Relaxed structures: I4/mmm In(110) on R-3m KErTe2(11-20)

11 cells of In(110) on 2 of KErTe2(11-20), with [1-13] along [1-100]; the film is strained by +3.3% and −0.9% in the plane and −2.2% along its normal. The learned potential PET-MAD placed the film on the substrate, for up to three pairs of terminations. DFT then relaxed up to 6 Å on each side of the interface, with the rest of the substrate held and the rest of the film rigid, and the same atoms of each slab alone.

The interface (18 Er, 55 In, 18 K and 36 Te atoms), relaxed in r2SCAN+rVV10:
127
Lattice="7.6704 0 0 -2.5568 16.214 0 0 0 43.2" pbc="T T F"
K 0.002 0.002 6.655
Te 2.713 2.443 6.716
Te -0.148 5.667 6.717
K 2.559 8.109 6.655
Te 5.269 10.55 6.716
Te 2.409 13.774 6.717
Er 5.116 4.059 7.258
Er 0.002 12.166 7.258
Er 1.28 4.055 8.912
Er 3.837 12.162 8.912
K 3.835 0.001 8.974
K -1.278 8.108 8.974
Te 6.465 2.243 9.128
Te 3.763 5.869 9.129
Te 1.352 10.35 9.128
Te -1.351 13.976 9.129
K 0 0 11.319
Te 2.557 2.354 11.319
Er 5.114 4.053 11.319
Te 0 5.753 11.319
K 2.557 8.107 11.319
Te 5.114 10.461 11.319
Er 0 12.161 11.319
Te 2.557 13.86 11.319
K 3.835 0 13.533
Te 6.392 2.354 13.533
Er 1.278 4.053 13.533
Te 3.835 5.753 13.533
K -1.278 8.107 13.533
Te 1.278 10.461 13.533
Er 3.835 12.161 13.533
Te -1.278 13.86 13.533
K 0 0 15.747
Te 2.557 2.354 15.747
Er 5.114 4.053 15.747
Te 0 5.753 15.747
K 2.557 8.107 15.747
Te 5.114 10.461 15.747
Er 0 12.161 15.747
Te 2.557 13.86 15.747
K 3.835 0 17.961
Te 6.392 2.354 17.961
Er 1.278 4.053 17.961
Te 3.835 5.753 17.961
K -1.278 8.107 17.961
Te 1.278 10.461 17.961
Er 3.835 12.161 17.961
Te -1.278 13.86 17.961
Te -0.006 5.737 20.147
Te 5.131 10.47 20.135
Te 2.55 13.871 20.146
K 0.003 0.005 20.18
Te 2.556 2.371 20.178
Er 5.108 4.054 20.154
K 2.56 8.116 20.15
Er 0.007 12.163 20.152
K -1.247 8.089 22.308
K 3.836 0.008 22.379
Te 6.395 2.362 22.419
Er 1.267 4.081 22.409
Te 3.804 5.795 22.368
Te 1.316 10.443 22.363
Er 3.846 12.174 22.352
Te -1.264 13.872 22.39
Te 5.194 10.411 24.365
Te 2.622 2.352 24.526
Er 5.08 4.11 24.468
Te -0.089 5.78 24.497
Er 0.017 12.123 24.472
Te 2.529 13.879 24.482
K 2.566 8.139 24.645
K -2.521 16.196 24.609
In 2.665 12.566 27.117
In 4.992 1.161 27.195
In 3.546 5.561 27.15
In 0.75 10.164 27.203
In 5.493 11.399 27.182
In -0.438 13.951 27.244
In 1.605 2.738 27.32
In 0.063 7.098 27.258
In 6.377 3.946 27.511
In 4.976 8.397 27.49
In -2.382 16.192 28.081
In 2.552 14.82 29.29
In 2.424 7.826 29.459
In 2.739 0.569 29.598
In 0.855 5.059 29.558
In 3.747 3.525 29.669
In 3.78 10.648 29.748
In 0.804 12.235 29.785
In 5.388 6.32 29.854
In -0.59 9.309 29.89
In 5.507 13.605 29.924
In 6.669 1.993 30.048
In 4.349 1.138 32.124
In 1.327 2.612 32.124
In 5.976 4.086 32.124
In 2.954 5.56 32.124
In -0.068 7.034 32.124
In 4.581 8.508 32.124
In 1.559 9.982 32.124
In -1.462 11.456 32.124
In 3.186 12.93 32.124
In 0.165 14.404 32.124
In 4.813 15.878 32.124
In 2.023 0.395 34.406
In 6.672 1.869 34.406
In 3.65 3.343 34.406
In 0.628 4.817 34.406
In 5.277 6.291 34.406
In 2.255 7.765 34.406
In -0.766 9.239 34.406
In 3.882 10.713 34.406
In 0.861 12.187 34.406
In 5.509 13.661 34.406
In 2.488 15.135 34.406
In 4.347 1.135 36.714
In 1.325 2.609 36.714
In 5.974 4.083 36.714
In 2.952 5.557 36.714
In -0.07 7.031 36.714
In 4.579 8.505 36.714
In 1.557 9.979 36.714
In -1.464 11.453 36.714
In 3.184 12.927 36.714
In 0.163 14.401 36.714
In 4.811 15.875 36.714

The slab of R-3m KErTe2(11-20) alone (18 Er, 18 K and 36 Te atoms), relaxed in r2SCAN+rVV10:
72
Lattice="7.6704 0 0 -2.5568 16.214 0 0 0 32" pbc="T T F"
K 0.002 0.002 6.904
K 2.559 8.109 6.904
Te 2.713 2.443 6.965
Te -0.148 5.667 6.965
Te 5.269 10.55 6.965
Te 2.409 13.774 6.965
Er 5.116 4.059 7.507
Er 0.002 12.166 7.507
K 3.835 0.001 9.223
Er 1.28 4.055 9.16
K -1.278 8.108 9.223
Er 3.837 12.162 9.16
Te 6.465 2.243 9.377
Te 3.763 5.869 9.378
Te 1.352 10.35 9.377
Te -1.351 13.976 9.378
K 0 0 11.568
Te 2.557 2.354 11.568
Er 5.114 4.053 11.568
Te 0 5.753 11.568
K 2.557 8.107 11.568
Te 5.114 10.461 11.568
Er 0 12.161 11.568
Te 2.557 13.86 11.568
K 3.835 0 13.782
Te 6.392 2.354 13.782
Er 1.278 4.053 13.782
Te 3.835 5.753 13.782
K -1.278 8.107 13.782
Te 1.278 10.461 13.782
Er 3.835 12.161 13.782
Te -1.278 13.86 13.782
K 0 0 15.996
Te 2.557 2.354 15.996
Er 5.114 4.053 15.996
Te 0 5.753 15.996
K 2.557 8.107 15.996
Te 5.114 10.461 15.996
Er 0 12.161 15.996
Te 2.557 13.86 15.996
K 3.835 0 18.21
Te 6.392 2.354 18.21
Er 1.278 4.053 18.21
Te 3.835 5.753 18.21
K -1.278 8.107 18.21
Te 1.278 10.461 18.21
Er 3.835 12.161 18.21
Te -1.278 13.86 18.21
K 0 0 20.331
K 2.556 8.107 20.331
Er 5.114 4.053 20.352
Er 0 12.16 20.352
Te 2.556 2.385 20.453
Te 0.001 5.721 20.453
Te 5.113 10.492 20.453
Te 2.557 13.828 20.453
Te 6.47 2.25 22.546
Te 3.757 5.856 22.546
Te 1.356 10.357 22.546
Te -1.356 13.963 22.546
K 3.835 0 22.775
Er 1.278 4.053 22.817
K -1.278 8.106 22.776
Er 3.835 12.16 22.816
Er 5.113 4.053 24.363
Er 0 12.16 24.363
Te 2.742 2.488 24.982
Te -0.186 5.618 24.983
Te 5.299 10.595 24.983
Te 2.371 13.726 24.982
K 0 -0.001 25.092
K 2.559 8.107 25.092

The strained slab of I4/mmm In(110) alone (55 In atoms), relaxed in r2SCAN+rVV10:
55
Lattice="7.6704 0 0 -2.5568 16.214 0 0 0 22.4" pbc="T T F"
In 4.383 1.155 6.481
In 1.362 2.629 6.481
In 6.011 4.103 6.481
In 2.989 5.577 6.481
In -0.033 7.051 6.481
In 4.616 8.525 6.481
In 1.594 9.999 6.481
In -1.427 11.473 6.481
In 3.221 12.947 6.481
In 0.2 14.421 6.481
In 4.848 15.895 6.481
In 2.061 0.42 8.885
In 6.71 1.894 8.885
In 3.688 3.368 8.885
In 0.667 4.842 8.885
In 5.315 6.316 8.885
In 2.293 7.79 8.885
In -0.728 9.264 8.885
In 3.921 10.738 8.885
In 0.899 12.212 8.885
In -2.123 13.686 8.885
In 2.526 15.16 8.885
In 4.387 1.157 11.2
In 1.365 2.631 11.2
In 6.014 4.105 11.2
In 2.992 5.579 11.2
In -0.029 7.053 11.2
In 4.62 8.527 11.2
In 1.598 10.001 11.2
In -1.424 11.475 11.2
In 3.225 12.949 11.2
In 0.203 14.423 11.2
In 4.852 15.897 11.2
In 2.061 0.414 13.482
In 6.71 1.888 13.482
In 3.689 3.362 13.482
In 0.667 4.836 13.482
In 5.316 6.31 13.482
In 2.294 7.784 13.482
In -0.728 9.258 13.482
In 3.921 10.732 13.482
In 0.899 12.206 13.482
In -2.122 13.68 13.482
In 2.526 15.154 13.482
In 4.385 1.153 15.79
In 1.363 2.627 15.79
In 6.012 4.101 15.79
In 2.99 5.575 15.79
In -0.031 7.049 15.79
In 4.617 8.523 15.79
In 1.596 9.997 15.79
In -1.426 11.471 15.79
In 3.223 12.945 15.79
In 0.201 14.419 15.79
In 4.85 15.893 15.79
